Relaxed structures from a DFT study of interstitial H in amorphous Ga2O3

They can include metastable forms and reference structures, such as a clean host or a free molecule. Learned potentials proposed many of the starting structures, and made any amorphous part.

A periodic cell (72 Ga, 1 H and 108 O atoms, charge +1), relaxed in r2SCAN:
181
Lattice="12.8044 0 0 0 12.8044 0 0 0 12.8044" pbc="T T T"
O 8.506 9.373 0.064
O 0.19 11.691 0.089
Ga 7.959 1.875 0.19
O 10.281 12.021 0.205
Ga 2.897 7.612 0.295
O 6.185 1.302 0.357
O 5.361 11.057 0.459
Ga 1.891 12.632 0.493
O 11.779 8.8 0.709
O 11.649 1.898 0.765
O 3.664 2.49 0.847
O 4.34 6.357 0.833
Ga 8.697 11.139 0.804
Ga 11.743 12.796 0.931
Ga 7.268 5.028 1.097
Ga 9.929 8.635 1.06
O 4.014 8.9 1.094
Ga 12.57 7.2 1.195
O 2.478 10.986 1.279
O 1.54 7.412 1.492
H 11.629 2.214 1.679
Ga 5.313 2.345 1.66
O 0.947 3.364 1.742
O 6.865 6.697 1.8
O 8.522 1.681 1.946
O 5.874 4.106 1.964
Ga 5.129 7.644 1.98
O 1.913 0.711 2.127
O 7.424 11.798 2.099
O 8.892 4.66 2.217
O 9.679 10.199 2.179
Ga 5.925 10.75 2.199
O 11.771 5.843 2.31
Ga 2.412 2.456 2.566
O 12.098 0.012 2.734
O 9.494 7.628 2.691
O 6.344 9.027 2.653
Ga 0.391 4.727 2.787
Ga 10.062 5.908 3.013
Ga 7.684 7.793 2.991
Ga 2.958 10.611 2.953
Ga 9.073 3.042 3.086
Ga 7.602 0.521 3.24
O 5.774 1.436 3.228
Ga 4.679 4.91 3.192
O 4.596 11.442 3.308
O 3.511 3.589 3.405
Ga 1.635 7.722 3.397
O 12.728 8.35 3.412
O 1.648 5.869 3.518
O 4.641 6.747 3.619
Ga 0.935 0.25 3.745
O 3.017 8.918 3.718
O 9.354 12.611 3.813
O 10.65 2.503 3.933
Ga 9.548 10.758 3.885
Ga 10.947 0.659 4.054
O 1.792 11.443 4.152
O 1.869 1.712 4.425
O 7.912 2.363 4.418
O 0.247 3.879 4.381
Ga 4.95 12.71 4.643
O 5.794 4.406 4.708
O 10.009 5.148 4.672
O 7.435 7.208 4.735
O 6.791 12.512 4.791
Ga 12.168 9.224 4.86
Ga 6.017 2.592 5.045
O 10.969 10.636 5.042
O 8.216 10.143 5.074
O 12.347 0.334 5.21
Ga 3.936 8.013 5.152
Ga 1.239 5.585 5.309
Ga 11.509 3.806 5.399
O 5.507 9.241 5.533
O 4.688 1.457 5.637
Ga 6.267 5.931 5.559
O 2.07 7.272 5.624
Ga 7.254 8.728 5.806
O 10.85 8.309 5.941
Ga 2.099 10.87 5.885
Ga 1.589 2.69 5.958
O 12.325 5.607 6
Ga 8.677 2.105 6.113
O 0.708 9.575 6.053
O 3.913 11.867 6.147
Ga 7.739 11.704 6.161
Ga 9.141 5.119 6.304
O 4.852 6.795 6.344
O 2.198 4.457 6.375
O 8.971 0.359 6.483
O 9.899 3.409 6.518
O 3.186 9.42 6.554
O 12.627 2.834 6.675
O 7.047 2.646 6.81
O 7.491 5.575 6.89
Ga 11.539 6.932 6.913
Ga 10.431 9.858 6.926
Ga 12.352 12.46 6.896
Ga 4.858 10.247 6.977
O 1.332 12.007 7.163
Ga 3.903 0.667 7.281
Ga 1.635 8.355 7.264
O 2.536 1.919 7.419
O 6.297 11.381 7.364
O 7.743 8.284 7.524
O 8.922 10.9 7.531
O 10.115 6.007 7.608
O 11.703 10.954 7.702
O 11.212 0.722 7.951
O 12.791 7.646 8.018
Ga 2.464 5.214 8.057
Ga 4.632 7.297 8.105
Ga 12.021 2.358 8.327
O 2.821 7.003 8.271
Ga 9.54 12.656 8.267
O 5.334 0.921 8.448
Ga 6.776 2.052 8.529
O 5.06 9.02 8.515
O 3.831 4.051 8.559
Ga 7.604 6.661 8.604
O 10.329 9.148 8.761
O 1.8 9.445 8.95
Ga 8.451 9.433 8.946
Ga 1.728 11.301 8.879
O 7.928 0.596 8.997
O 3.218 12.366 8.955
Ga 2.316 2.735 9.133
O 5.769 6.228 9.109
Ga 6.493 12.146 9.104
Ga 10.197 5.066 9.222
O 10.762 3.314 9.261
O 1.333 4.427 9.293
O 0.673 1.792 9.351
O 8.387 5.195 9.445
Ga 11.437 10.648 9.546
Ga 5.213 4.471 9.614
Ga 12.284 7.784 9.806
O 7.077 10.448 9.817
O 6.637 3.321 9.86
O 9.961 11.743 9.913
O 8.184 7.873 9.993
O 0.303 11.742 9.973
O 11.18 6.322 10.153
Ga 5.598 9.391 10.319
Ga 3.817 0.308 10.527
O 1.024 7.052 10.496
Ga 2.422 8.486 10.469
O 3.405 2.142 10.572
Ga 0.249 0.624 10.717
O 5.556 12.534 10.694
O 12.044 9.384 10.775
O 3.92 9.859 10.873
O 11.321 1.02 11.044
Ga 0.782 5.234 11.015
Ga 7.843 4.414 11.079
Ga 10.703 2.803 11.152
Ga 9.68 0.018 11.401
O 4.738 4.656 11.387
O 3.455 7.177 11.351
O 12.312 3.715 11.493
O 9.746 4.429 11.495
O 9.072 1.792 11.552
O 6.053 8.184 11.646
Ga 7.916 7.789 11.842
Ga 10.722 5.927 11.949
Ga 5.156 6.472 11.92
Ga 3.529 3.395 12.041
O 7.096 5.944 12.036
O 3.136 12.236 11.99
O 1.908 4.221 12.128
O 1.793 9.196 12.149
O 1.157 1.264 12.212
O 7.983 12.246 12.231
Ga 0.094 9.881 12.398
Ga 6.177 12.422 12.396
O 12.432 6.06 12.556
O 7.499 3.615 12.724
O 9.552 7.09 12.726
Ga 3.634 10.415 12.657
Ga 0.557 2.937 12.778

A periodic cell (72 Ga, 1 H and 108 O atoms, charge +1), relaxed in HSE06:
181
Lattice="12.8044 0 0 0 12.8044 0 0 0 12.8044" pbc="T T T"
O 8.51 9.361 0.069
O 0.19 11.671 0.113
Ga 7.973 1.903 0.208
O 10.281 12.025 0.218
Ga 2.901 7.63 0.298
O 6.213 1.308 0.367
O 5.375 11.079 0.469
Ga 1.889 12.624 0.494
O 11.774 8.782 0.7
O 11.672 1.88 0.779
O 3.68 2.486 0.833
O 4.34 6.373 0.827
Ga 8.703 11.127 0.805
Ga 11.749 12.783 0.944
Ga 7.271 5.032 1.102
Ga 9.927 8.624 1.06
O 4.022 8.908 1.095
Ga 12.575 7.186 1.169
O 2.498 10.991 1.286
O 1.538 7.404 1.487
H 11.653 2.194 1.689
Ga 5.316 2.348 1.664
O 0.951 3.373 1.737
O 6.862 6.695 1.799
O 8.53 1.686 1.958
O 5.878 4.109 1.958
Ga 5.129 7.645 1.981
O 1.906 0.713 2.124
O 7.436 11.795 2.104
O 8.896 4.656 2.23
O 9.673 10.186 2.186
Ga 5.935 10.753 2.203
O 11.777 5.846 2.298
Ga 2.404 2.455 2.562
O 6.349 9.026 2.643
O 12.101 0.014 2.745
O 9.483 7.612 2.678
Ga 0.391 4.731 2.785
Ga 10.071 5.904 3.008
Ga 7.679 7.786 2.988
Ga 2.966 10.614 2.961
Ga 9.079 3.04 3.099
Ga 7.605 0.521 3.239
O 5.792 1.445 3.226
Ga 4.688 4.906 3.192
O 4.607 11.438 3.316
O 3.534 3.57 3.373
Ga 1.626 7.726 3.389
O 12.732 8.366 3.424
O 1.636 5.876 3.522
O 4.636 6.741 3.608
Ga 0.936 0.248 3.748
O 3.011 8.915 3.712
O 9.358 12.611 3.822
O 10.65 2.498 3.943
Ga 9.542 10.759 3.887
Ga 10.95 0.658 4.062
O 1.813 11.455 4.162
O 1.843 1.73 4.415
O 7.914 2.372 4.425
O 0.233 3.897 4.379
O 5.791 4.404 4.71
O 10.021 5.159 4.673
O 7.421 7.217 4.73
Ga 4.96 12.691 4.662
O 6.797 12.515 4.79
Ga 12.167 9.223 4.875
Ga 6.015 2.587 5.033
O 10.956 10.62 5.046
Ga 3.927 8.013 5.149
O 8.21 10.148 5.078
O 12.347 0.313 5.214
Ga 1.233 5.592 5.311
Ga 11.507 3.813 5.401
O 5.499 9.239 5.538
O 4.692 1.447 5.628
Ga 6.268 5.929 5.556
O 2.072 7.275 5.625
Ga 7.245 8.733 5.8
Ga 2.097 10.867 5.893
Ga 1.581 2.692 5.959
O 12.329 5.613 6.012
O 10.861 8.312 5.963
Ga 8.666 2.113 6.118
O 0.713 9.574 6.058
Ga 7.74 11.711 6.165
O 3.916 11.866 6.161
Ga 9.154 5.128 6.302
O 4.857 6.802 6.332
O 2.184 4.457 6.374
O 8.957 0.372 6.493
O 9.892 3.415 6.507
O 3.184 9.423 6.554
O 12.621 2.834 6.668
O 7.037 2.644 6.811
O 7.504 5.588 6.874
Ga 11.545 6.933 6.929
Ga 10.424 9.862 6.932
Ga 12.352 12.451 6.901
Ga 4.858 10.243 6.981
O 1.328 11.994 7.173
Ga 3.904 0.67 7.281
Ga 1.64 8.354 7.267
O 2.535 1.918 7.413
O 6.295 11.382 7.363
O 7.73 8.289 7.518
O 8.919 10.912 7.527
O 10.126 5.999 7.61
O 11.699 10.95 7.705
O 11.209 0.717 7.943
O 12.793 7.657 8.028
Ga 2.462 5.203 8.056
Ga 4.624 7.298 8.091
Ga 12.015 2.352 8.317
O 2.821 6.989 8.253
Ga 9.533 12.66 8.269
O 5.333 0.917 8.444
Ga 6.768 2.053 8.528
O 5.044 9.018 8.517
O 3.828 4.048 8.56
Ga 7.595 6.666 8.596
O 10.303 9.169 8.763
Ga 8.433 9.435 8.937
Ga 1.725 11.298 8.888
O 7.92 0.6 8.993
O 1.817 9.443 8.959
O 3.205 12.372 8.968
Ga 2.313 2.726 9.131
O 5.763 6.226 9.084
Ga 6.49 12.151 9.103
Ga 10.19 5.065 9.227
O 0.665 1.791 9.341
O 10.769 3.317 9.254
O 1.34 4.416 9.295
O 8.381 5.207 9.437
Ga 11.421 10.642 9.544
Ga 5.208 4.479 9.608
O 6.636 3.336 9.847
Ga 12.308 7.77 9.819
O 7.058 10.447 9.803
O 9.966 11.76 9.914
O 8.167 7.878 9.985
O 0.298 11.741 9.976
O 11.175 6.33 10.145
Ga 5.589 9.387 10.316
Ga 3.816 0.306 10.534
O 1.036 7.031 10.501
Ga 2.423 8.497 10.485
O 3.398 2.138 10.569
Ga 0.239 0.625 10.705
O 5.56 12.549 10.698
O 12.052 9.38 10.764
O 3.923 9.863 10.893
O 11.317 1.022 11.043
Ga 0.784 5.214 11.016
Ga 10.702 2.801 11.138
Ga 7.837 4.431 11.071
Ga 9.682 0.015 11.414
O 4.726 4.665 11.376
O 3.459 7.195 11.356
O 12.307 3.704 11.502
O 9.747 4.433 11.459
O 9.083 1.787 11.579
O 6.054 8.18 11.633
Ga 7.913 7.791 11.832
Ga 10.714 5.93 11.933
Ga 5.152 6.478 11.922
Ga 3.53 3.392 12.034
O 7.088 5.949 12.032
O 3.145 12.242 12.002
O 1.903 4.197 12.121
O 1.145 1.246 12.206
O 1.78 9.185 12.157
O 7.992 12.214 12.222
Ga 0.087 9.873 12.397
Ga 6.197 12.435 12.394
O 12.422 6.051 12.539
O 7.523 3.635 12.723
O 9.548 7.087 12.712
Ga 3.661 10.432 12.671
Ga 0.555 2.919 12.779

A periodic cell (72 Ga and 108 O atoms), relaxed in r2SCAN:
180
Lattice="12.8044 0 0 0 12.8044 0 0 0 12.8044" pbc="T T T"
O 8.531 9.353 0.069
O 0.138 11.773 0.06
Ga 7.996 1.899 0.214
O 10.267 12.141 0.212
O 6.233 1.3 0.287
Ga 2.909 7.614 0.298
O 11.529 2.118 0.416
O 5.334 11.084 0.443
Ga 1.853 12.642 0.482
O 11.804 8.815 0.717
Ga 11.709 0.299 0.799
O 3.701 2.507 0.835
O 4.364 6.365 0.825
Ga 8.745 11.139 0.776
Ga 7.268 5.026 1.14
Ga 9.956 8.623 1.063
O 4.016 8.911 1.099
Ga 12.589 7.214 1.23
O 2.436 10.979 1.261
O 1.569 7.413 1.508
Ga 5.345 2.292 1.627
O 0.972 3.364 1.745
O 6.862 6.682 1.842
O 8.495 1.695 1.988
O 5.907 4.052 2.023
Ga 5.128 7.641 1.991
O 1.998 0.711 2.118
O 7.444 11.767 2.052
O 9.72 10.205 2.159
Ga 5.919 10.75 2.169
O 8.875 4.673 2.282
O 11.761 5.844 2.335
Ga 2.452 2.474 2.522
O 12.125 0.237 2.611
O 6.348 9.028 2.635
O 9.5 7.638 2.706
Ga 0.347 4.681 2.801
Ga 2.951 10.605 2.929
Ga 7.692 7.811 2.995
O 5.728 1.227 3.084
Ga 9.027 3.051 3.133
Ga 10.065 5.917 3.054
Ga 7.581 0.479 3.209
Ga 4.704 4.882 3.23
O 4.595 11.396 3.305
O 3.499 3.602 3.429
Ga 1.652 7.695 3.414
O 12.742 8.33 3.403
O 1.601 5.843 3.531
O 4.643 6.735 3.627
Ga 0.943 0.285 3.691
O 3.02 8.912 3.715
O 9.367 12.612 3.79
Ga 9.57 10.764 3.863
Ga 10.956 0.7 3.97
O 10.511 2.497 4.12
O 1.769 11.447 4.11
O 1.89 1.706 4.428
O 0.199 3.847 4.403
O 7.821 2.393 4.462
Ga 4.977 12.797 4.524
O 10.017 5.191 4.727
O 7.454 7.236 4.746
O 5.79 4.445 4.787
O 6.799 12.486 4.761
Ga 12.185 9.205 4.852
O 10.983 10.612 5.024
O 12.341 0.295 5.132
O 8.236 10.146 5.052
Ga 3.947 8.033 5.155
Ga 6.084 2.707 5.312
Ga 1.235 5.574 5.324
Ga 11.512 3.8 5.481
O 5.528 9.248 5.528
O 4.763 1.501 5.627
Ga 6.289 5.99 5.583
O 2.077 7.269 5.621
Ga 7.278 8.754 5.822
Ga 2.109 10.896 5.845
O 10.876 8.289 5.94
Ga 1.589 2.672 5.96
O 0.73 9.577 6.034
Ga 8.755 2.12 6.085
O 12.347 5.585 6.072
Ga 7.747 11.712 6.138
O 3.929 11.913 6.093
O 2.221 4.441 6.353
Ga 9.158 5.15 6.355
O 4.859 6.825 6.356
O 8.946 0.372 6.487
O 3.197 9.45 6.529
O 9.912 3.446 6.59
O 12.643 2.801 6.721
Ga 12.354 12.465 6.838
O 7.155 2.7 6.914
O 7.501 5.607 6.92
Ga 10.452 9.852 6.909
Ga 4.864 10.283 6.942
Ga 11.549 6.932 6.954
O 1.338 12.023 7.13
Ga 3.955 0.673 7.255
Ga 1.649 8.364 7.262
O 6.312 11.389 7.349
O 2.586 1.92 7.404
O 7.766 8.3 7.536
O 8.939 10.897 7.5
O 10.127 6.023 7.668
O 11.724 10.957 7.672
O 11.207 0.715 7.885
Ga 2.561 5.192 8.024
O 0 7.674 8.036
Ga 4.657 7.322 8.122
O 2.847 6.998 8.258
Ga 9.562 12.641 8.254
O 5.393 0.933 8.422
Ga 12.007 2.328 8.392
O 3.95 4.045 8.488
O 5.062 9.053 8.504
Ga 6.846 2.046 8.607
Ga 7.65 6.675 8.636
O 10.358 9.142 8.736
Ga 1.747 11.317 8.843
O 1.83 9.456 8.932
O 3.252 12.367 8.926
O 7.965 0.57 9.036
Ga 8.487 9.453 8.951
Ga 2.335 2.711 9.118
O 5.804 6.259 9.13
Ga 6.504 12.14 9.093
O 0.711 1.754 9.338
O 10.763 3.281 9.316
O 1.453 4.419 9.285
Ga 10.238 5.018 9.271
O 8.422 5.208 9.493
Ga 11.473 10.645 9.522
Ga 5.266 4.482 9.616
Ga 12.285 7.781 9.831
O 7.086 10.447 9.799
O 6.68 3.325 9.914
O 9.95 11.675 9.884
O 8.226 7.894 10.006
O 0.331 11.731 9.952
O 11.173 6.337 10.181
Ga 5.606 9.401 10.312
Ga 3.812 0.302 10.522
O 1.038 7.05 10.493
Ga 2.42 8.503 10.472
O 3.43 2.145 10.558
Ga 0.249 0.609 10.724
O 5.549 12.521 10.674
O 11.284 0.973 10.823
O 12.052 9.396 10.781
O 3.927 9.864 10.871
Ga 0.842 5.227 11.001
Ga 7.901 4.419 11.122
Ga 9.656 12.802 11.344
Ga 10.787 2.734 11.395
O 12.391 3.789 11.378
O 4.742 4.673 11.372
O 3.464 7.198 11.353
O 9.063 1.764 11.571
O 9.793 4.397 11.559
O 6.074 8.188 11.63
Ga 7.944 7.785 11.849
Ga 5.174 6.484 11.911
Ga 3.524 3.409 12.03
Ga 10.767 5.905 11.981
O 3.095 12.235 11.966
O 7.115 5.953 12.06
O 1.784 9.222 12.143
O 7.988 12.121 12.141
O 1.143 1.297 12.212
O 1.932 4.251 12.168
Ga 0.088 9.943 12.412
Ga 6.214 12.403 12.365
O 12.464 6.072 12.598
Ga 3.61 10.427 12.646
O 9.58 7.074 12.744
Ga 0.465 2.972 12.797
O 7.522 3.632 12.765

A periodic cell (72 Ga and 108 O atoms), relaxed in HSE06:
180
Lattice="12.8044 0 0 0 12.8044 0 0 0 12.8044" pbc="T T T"
O 8.537 9.339 0.07
O 0.139 11.754 0.085
Ga 8.002 1.914 0.229
O 10.269 12.135 0.217
O 6.252 1.299 0.29
Ga 2.913 7.628 0.299
O 11.539 2.1 0.413
O 5.347 11.095 0.449
Ga 1.851 12.632 0.482
O 11.8 8.797 0.706
Ga 11.712 0.287 0.807
O 3.712 2.507 0.826
O 4.364 6.377 0.819
Ga 8.751 11.123 0.775
Ga 9.954 8.609 1.06
O 4.023 8.913 1.102
Ga 7.267 5.016 1.152
Ga 12.592 7.197 1.196
O 2.458 10.984 1.269
O 1.564 7.403 1.497
Ga 5.345 2.282 1.628
O 0.971 3.377 1.738
O 6.852 6.664 1.85
O 8.487 1.699 2.002
O 5.91 4.038 2.033
Ga 5.123 7.635 1.996
O 1.985 0.717 2.112
O 7.455 11.749 2.053
O 9.714 10.187 2.163
Ga 5.925 10.743 2.17
O 8.877 4.662 2.293
O 11.768 5.849 2.321
Ga 2.442 2.477 2.514
O 12.123 0.243 2.618
O 6.354 9.017 2.62
O 9.487 7.616 2.687
Ga 0.35 4.688 2.802
Ga 2.959 10.609 2.939
Ga 10.074 5.908 3.044
Ga 7.687 7.795 2.99
O 5.73 1.195 3.063
Ga 7.581 0.462 3.198
Ga 9.019 3.046 3.152
Ga 4.71 4.873 3.238
O 4.607 11.386 3.313
O 3.498 3.601 3.406
Ga 1.64 7.705 3.395
O 12.746 8.355 3.414
O 1.586 5.86 3.541
O 4.639 6.726 3.621
Ga 0.941 0.286 3.692
O 3.013 8.908 3.711
O 9.371 12.607 3.79
Ga 9.567 10.761 3.862
Ga 10.956 0.699 3.977
O 10.5 2.488 4.132
O 1.786 11.46 4.119
O 1.866 1.723 4.42
O 0.183 3.866 4.399
O 7.811 2.415 4.481
Ga 4.994 12.799 4.52
O 10.028 5.204 4.722
O 7.443 7.245 4.742
O 5.779 4.45 4.804
O 6.81 12.49 4.759
Ga 12.19 9.211 4.868
O 10.972 10.601 5.027
O 12.338 0.277 5.133
O 8.233 10.153 5.056
Ga 3.931 8.036 5.158
Ga 6.089 2.722 5.345
Ga 1.231 5.589 5.33
Ga 11.511 3.81 5.485
O 5.521 9.248 5.531
O 4.779 1.501 5.622
Ga 6.287 6 5.584
O 2.079 7.275 5.635
Ga 7.271 8.763 5.815
Ga 2.109 10.902 5.854
Ga 1.584 2.678 5.96
O 10.89 8.297 5.959
O 0.736 9.582 6.043
Ga 8.751 2.131 6.092
O 12.35 5.593 6.082
Ga 7.75 11.721 6.141
O 3.934 11.92 6.099
Ga 9.169 5.166 6.346
O 2.207 4.444 6.355
O 4.861 6.838 6.35
O 8.936 0.388 6.496
O 3.198 9.459 6.528
O 9.908 3.46 6.579
O 12.639 2.803 6.715
Ga 12.354 12.461 6.842
O 7.157 2.708 6.933
O 7.514 5.621 6.905
Ga 10.446 9.86 6.911
Ga 4.865 10.286 6.938
Ga 11.557 6.938 6.966
O 1.334 12.016 7.139
Ga 3.959 0.677 7.252
Ga 1.653 8.368 7.269
O 6.312 11.391 7.346
O 2.591 1.924 7.398
O 7.754 8.304 7.528
O 8.938 10.911 7.495
O 10.135 6.022 7.664
O 11.719 10.958 7.675
O 11.206 0.714 7.88
Ga 2.563 5.186 8.024
O 0.002 7.684 8.048
Ga 4.653 7.327 8.114
O 2.851 6.988 8.25
Ga 9.56 12.646 8.255
O 5.394 0.931 8.418
Ga 12.004 2.328 8.383
O 3.95 4.047 8.492
O 5.051 9.054 8.505
Ga 6.842 2.046 8.62
Ga 7.646 6.677 8.63
O 10.334 9.163 8.735
O 1.847 9.456 8.941
Ga 8.471 9.453 8.94
Ga 1.744 11.316 8.852
O 3.241 12.374 8.938
O 7.959 0.572 9.035
Ga 2.334 2.703 9.115
O 5.803 6.257 9.107
Ga 6.504 12.143 9.09
O 0.707 1.754 9.327
O 10.773 3.288 9.306
O 1.461 4.409 9.284
Ga 10.236 5.016 9.263
O 8.425 5.22 9.492
Ga 11.459 10.639 9.519
Ga 5.265 4.492 9.612
Ga 12.307 7.766 9.844
O 7.073 10.445 9.785
O 6.682 3.342 9.909
O 9.956 11.69 9.883
O 8.215 7.898 9.995
O 0.327 11.73 9.955
O 11.175 6.333 10.171
Ga 5.6 9.398 10.308
Ga 3.812 0.298 10.529
O 1.051 7.031 10.499
Ga 2.423 8.512 10.486
O 3.426 2.141 10.556
Ga 0.24 0.613 10.71
O 5.554 12.531 10.675
O 11.279 0.975 10.821
O 12.061 9.39 10.77
O 3.932 9.865 10.889
Ga 0.844 5.206 10.998
Ga 7.9 4.433 11.121
Ga 10.789 2.728 11.396
O 12.39 3.776 11.382
O 4.733 4.682 11.364
O 3.469 7.214 11.359
Ga 9.658 12.797 11.355
O 9.792 4.39 11.545
O 9.072 1.754 11.597
O 6.078 8.181 11.613
Ga 7.945 7.782 11.837
Ga 5.172 6.488 11.914
Ga 3.527 3.406 12.024
Ga 10.76 5.901 11.961
O 3.104 12.239 11.977
O 7.111 5.955 12.059
O 1.775 9.215 12.15
O 7.996 12.097 12.139
O 1.131 1.277 12.206
O 1.928 4.227 12.158
Ga 0.082 9.935 12.41
Ga 6.229 12.407 12.36
O 12.454 6.059 12.577
O 9.581 7.071 12.724
Ga 3.631 10.44 12.658
Ga 0.464 2.954 12.796
O 7.532 3.642 12.765

A periodic cell (72 Ga, 1 H and 108 O atoms, charge +1), relaxed in r2SCAN:
181
Lattice="12.8044 0 0 0 12.8044 0 0 0 12.8044" pbc="T T T"
O 8.532 9.365 0.093
O 0.149 11.785 0.065
Ga 8.008 1.899 0.201
O 10.278 12.143 0.214
Ga 2.905 7.641 0.305
O 6.259 1.26 0.35
O 11.497 2.132 0.409
O 5.342 11.079 0.451
Ga 1.851 12.665 0.518
O 3.794 2.539 0.715
O 11.815 8.799 0.743
Ga 11.712 0.315 0.79
O 4.358 6.394 0.81
Ga 8.757 11.152 0.797
Ga 7.272 5.054 1.105
Ga 9.961 8.629 1.077
O 3.991 8.943 1.15
Ga 12.588 7.184 1.264
O 2.447 11.034 1.291
O 1.577 7.376 1.52
Ga 5.429 2.357 1.61
O 0.945 3.426 1.683
O 6.862 6.708 1.824
O 8.565 1.694 1.948
O 5.869 4.131 1.985
Ga 5.129 7.645 1.994
Ga 2.541 2.612 2.128
O 7.455 11.801 2.082
O 2.048 0.821 2.169
O 8.882 4.685 2.229
O 9.728 10.212 2.176
Ga 5.955 10.747 2.165
O 11.784 5.8 2.39
O 12.19 0.25 2.595
O 9.507 7.637 2.723
O 6.347 9.029 2.664
Ga 0.349 4.626 2.894
Ga 2.989 10.57 2.925
Ga 10.063 5.91 3.048
Ga 7.694 7.799 3.007
Ga 9.1 3.066 3.079
Ga 7.638 0.526 3.221
O 5.823 1.456 3.19
Ga 4.652 4.874 3.23
O 4.626 11.407 3.302
O 3.47 3.516 3.36
Ga 1.669 7.667 3.412
O 12.755 8.297 3.408
O 1.62 5.8 3.565
O 4.596 6.723 3.613
Ga 0.993 0.285 3.687
O 3.013 8.908 3.746
O 9.412 12.627 3.786
Ga 11 0.723 3.939
Ga 9.589 10.772 3.881
O 10.617 2.535 4.016
O 1.835 11.468 4.114
O 7.92 2.363 4.395
O 0.281 3.674 4.454
O 5.736 4.378 4.747
O 9.981 5.132 4.7
O 7.424 7.191 4.747
Ga 4.987 12.608 4.678
O 1.989 1.548 4.78
H 2.973 1.581 4.766
Ga 12.183 9.186 4.844
O 6.822 12.525 4.786
Ga 6.02 2.546 4.996
O 8.234 10.134 5.046
O 11.011 10.619 5.035
O 12.397 0.352 5.115
Ga 3.963 8.017 5.165
Ga 11.487 3.761 5.438
Ga 1.271 5.618 5.364
O 4.602 1.431 5.532
O 5.532 9.234 5.547
Ga 6.278 5.898 5.587
O 2.095 7.279 5.636
Ga 7.285 8.717 5.816
Ga 2.105 10.858 5.849
O 12.32 5.592 5.915
O 10.875 8.28 5.937
O 0.726 9.563 6.03
Ga 8.679 2.077 6.083
Ga 1.475 2.761 6.113
Ga 7.767 11.678 6.149
O 3.933 11.852 6.163
Ga 9.14 5.091 6.343
O 2.199 4.479 6.425
O 4.867 6.791 6.354
O 8.967 0.331 6.469
O 9.872 3.381 6.557
O 3.198 9.423 6.551
O 7.022 2.592 6.763
O 12.56 2.857 6.806
Ga 12.356 12.45 6.812
O 7.496 5.561 6.926
Ga 11.557 6.891 6.906
Ga 10.482 9.827 6.934
Ga 4.875 10.236 6.992
O 1.346 12.018 7.117
Ga 3.877 0.661 7.301
Ga 1.646 8.364 7.28
O 6.324 11.371 7.342
O 2.553 1.957 7.467
O 7.79 8.286 7.534
O 8.96 10.861 7.514
O 10.157 5.959 7.63
O 11.75 10.945 7.68
O 11.21 0.686 7.879
O 0.006 7.608 8.014
Ga 2.548 5.234 8.097
Ga 4.665 7.317 8.114
Ga 9.552 12.636 8.248
O 2.853 7.032 8.288
O 5.355 0.908 8.4
Ga 6.796 2.046 8.509
Ga 11.947 2.295 8.456
O 3.921 4.076 8.526
O 5.071 9.042 8.524
Ga 7.656 6.687 8.638
O 10.396 9.118 8.762
Ga 1.723 11.32 8.843
O 1.798 9.463 8.94
O 3.217 12.381 8.946
O 7.942 0.584 8.981
Ga 8.5 9.458 8.96
O 5.82 6.277 9.123
Ga 6.5 12.147 9.085
Ga 2.292 2.738 9.163
O 10.683 3.256 9.339
O 1.415 4.446 9.312
Ga 10.234 5.015 9.261
O 0.679 1.772 9.385
O 8.426 5.23 9.501
Ga 11.48 10.665 9.539
Ga 5.297 4.501 9.574
O 6.689 3.323 9.835
Ga 12.232 7.805 9.802
O 7.082 10.458 9.798
O 9.937 11.675 9.88
O 8.228 7.911 10.015
O 0.325 11.741 9.965
O 11.17 6.32 10.183
Ga 5.606 9.416 10.331
Ga 3.808 0.309 10.535
O 0.995 7.093 10.503
Ga 2.394 8.514 10.481
O 3.419 2.151 10.552
O 5.552 12.547 10.676
Ga 0.247 0.603 10.762
O 11.279 0.972 10.828
O 12.046 9.41 10.799
O 3.923 9.888 10.878
Ga 0.8 5.273 11.017
Ga 7.887 4.413 11.112
O 12.346 3.816 11.347
O 4.772 4.709 11.334
Ga 9.653 12.795 11.346
Ga 10.742 2.739 11.379
O 3.45 7.221 11.355
O 9.04 1.756 11.538
O 9.755 4.393 11.604
O 6.076 8.202 11.644
Ga 3.53 3.472 11.93
Ga 5.172 6.51 11.901
Ga 7.95 7.8 11.861
Ga 10.745 5.902 11.985
O 3.096 12.268 11.995
O 1.918 4.257 12.138
O 7.123 5.961 12.058
O 1.792 9.244 12.172
O 7.995 12.114 12.152
O 1.126 1.318 12.261
Ga 0.079 9.938 12.431
Ga 6.22 12.393 12.361
O 12.441 6.059 12.619
O 7.447 3.611 12.744
Ga 3.601 10.45 12.654
Ga 0.396 3.005 12.759
O 9.579 7.087 12.752
